Relaxed structures: Fm-3m Pt(111) on P6/mmm YSi2(11-20)

9 cells of Pt(111) on 2 of YSi2(11-20), with [1-10] along [0001]; the film is strained by −2.6% and −4.8% in the plane and +5.0% along its normal. The learned potential PET-MAD placed the film on the substrate, for up to three pairs of terminations. DFT then relaxed up to 6 Å on each side of the interface, with the rest of the substrate held and the rest of the film rigid, and the same atoms of each slab alone.

The interface (Pt54Si24Y12), relaxed in r2SCAN+rVV10:
90
Lattice="-7.9507 0 0 -3.9753 -7.0437 0 0 0 38.4" pbc="T T F"
Si -9.939 -5.813 6.982
Si -5.964 -5.813 6.982
Si -5.966 -1.216 6.985
Si -1.991 -1.216 6.985
Y -7.955 -3.51 7.25
Y -3.98 -3.51 7.25
Y -7.954 -7.038 9.04
Y -3.978 -7.038 9.04
Si -9.941 -4.719 9.066
Si -5.965 -4.719 9.066
Si -5.967 -2.314 9.069
Si -1.992 -2.314 9.069
Si -9.94 -5.877 11.084
Si -5.964 -5.877 11.084
Y -7.952 -3.519 11.096
Y -3.977 -3.519 11.096
Si -5.96 -1.16 11.087
Si -1.984 -1.16 11.087
Y -3.972 -7.03 13.066
Si -9.949 -4.677 13.099
Si -5.957 -4.682 13.09
Si -5.958 -2.361 13.084
Si -2.002 -2.338 13.112
Y -3.985 0 13.068
Y -7.939 -3.511 14.963
Si -5.975 -5.867 15.099
Y -3.995 -3.504 15.072
Si -5.95 -1.159 15.09
Si -9.983 -5.766 15.198
Si -2.022 -1.256 15.209
Y -7.978 -6.919 16.93
Y -7.981 -0.094 16.901
Si -5.844 -4.696 17.198
Si -5.881 -2.314 17.21
Si -10.076 -4.757 17.502
Si -2.169 -2.225 17.52
Pt -7.894 -3.506 17.883
Pt -6.215 -1.053 19.139
Pt -6.195 -5.894 19.152
Pt -5.077 -3.462 19.214
Pt -3.555 -5.75 19.294
Pt -8.81 -5.758 19.413
Pt -3.563 -1.181 19.371
Pt -0.868 -1.192 19.397
Pt -2.235 -3.471 19.552
Pt -7.493 -5.16 21.709
Pt -4.868 -5.161 21.706
Pt -6.199 -2.821 21.686
Pt -7.499 -0.472 21.699
Pt -4.866 -0.473 21.716
Pt -10.161 -5.167 21.832
Pt -8.812 -2.818 21.815
Pt -3.561 -2.832 21.828
Pt -2.206 -0.469 21.772
Pt -8.797 -5.024 24.194
Pt -6.155 -5.023 24.153
Pt -3.514 -5.029 24.209
Pt -7.47 -2.674 24.178
Pt -4.835 -2.675 24.2
Pt -2.18 -2.681 24.221
Pt -6.158 -0.326 24.159
Pt -3.505 -0.328 24.185
Pt -0.855 -0.331 24.179
Pt -10.088 -4.935 26.596
Pt -7.437 -4.935 26.596
Pt -4.787 -4.935 26.596
Pt -8.762 -2.587 26.596
Pt -6.112 -2.587 26.596
Pt -3.462 -2.587 26.596
Pt -7.437 -0.239 26.596
Pt -4.787 -0.239 26.596
Pt -2.137 -0.239 26.596
Pt -10.095 -6.983 28.989
Pt -7.445 -6.983 28.989
Pt -4.795 -6.983 28.989
Pt -8.77 -4.635 28.989
Pt -6.12 -4.635 28.989
Pt -3.47 -4.635 28.989
Pt -7.445 -2.287 28.989
Pt -4.795 -2.287 28.989
Pt -2.145 -2.287 28.989
Pt -11.435 -6.556 31.429
Pt -8.785 -6.556 31.429
Pt -6.135 -6.556 31.429
Pt -10.11 -4.208 31.429
Pt -7.46 -4.208 31.429
Pt -4.809 -4.208 31.429
Pt -8.785 -1.86 31.429
Pt -6.135 -1.86 31.429
Pt -3.484 -1.86 31.429

The strained slab of Fm-3m Pt(111) alone (Pt54), relaxed in r2SCAN+rVV10:
54
Lattice="-7.9507 0 0 -3.9753 -7.0437 0 0 0 25.6" pbc="T T F"
Pt -8.849 -5.385 6.792
Pt -6.198 -5.385 6.792
Pt -3.548 -5.385 6.793
Pt -7.523 -3.037 6.792
Pt -4.873 -3.037 6.793
Pt -2.223 -3.037 6.792
Pt -6.198 -0.689 6.792
Pt -3.548 -0.689 6.792
Pt -0.898 -0.689 6.792
Pt -10.159 -5.03 9.206
Pt -7.509 -5.03 9.206
Pt -4.859 -5.03 9.206
Pt -8.834 -2.682 9.205
Pt -6.184 -2.682 9.206
Pt -3.534 -2.682 9.206
Pt -7.509 -0.334 9.206
Pt -4.859 -0.335 9.206
Pt -2.208 -0.334 9.206
Pt -8.827 -4.953 11.601
Pt -6.177 -4.953 11.601
Pt -3.527 -4.953 11.601
Pt -7.502 -2.605 11.601
Pt -4.852 -2.605 11.601
Pt -2.202 -2.605 11.601
Pt -6.177 -0.258 11.601
Pt -3.527 -0.258 11.601
Pt -0.876 -0.258 11.601
Pt -10.149 -4.873 14.006
Pt -7.499 -4.873 14.006
Pt -4.849 -4.873 14.006
Pt -8.824 -2.526 14.006
Pt -6.174 -2.526 14.006
Pt -3.524 -2.526 14.006
Pt -7.499 -0.178 14.006
Pt -4.849 -0.178 14.006
Pt -2.199 -0.178 14.006
Pt -10.157 -6.921 16.399
Pt -7.507 -6.921 16.399
Pt -4.857 -6.921 16.399
Pt -8.832 -4.574 16.399
Pt -6.182 -4.574 16.399
Pt -3.532 -4.574 16.399
Pt -7.507 -2.226 16.399
Pt -4.857 -2.226 16.399
Pt -2.207 -2.226 16.399
Pt -11.497 -6.495 18.839
Pt -8.847 -6.495 18.839
Pt -6.196 -6.495 18.839
Pt -10.172 -4.147 18.839
Pt -7.521 -4.147 18.839
Pt -4.871 -4.147 18.839
Pt -8.847 -1.799 18.839
Pt -6.196 -1.799 18.839
Pt -3.546 -1.799 18.839
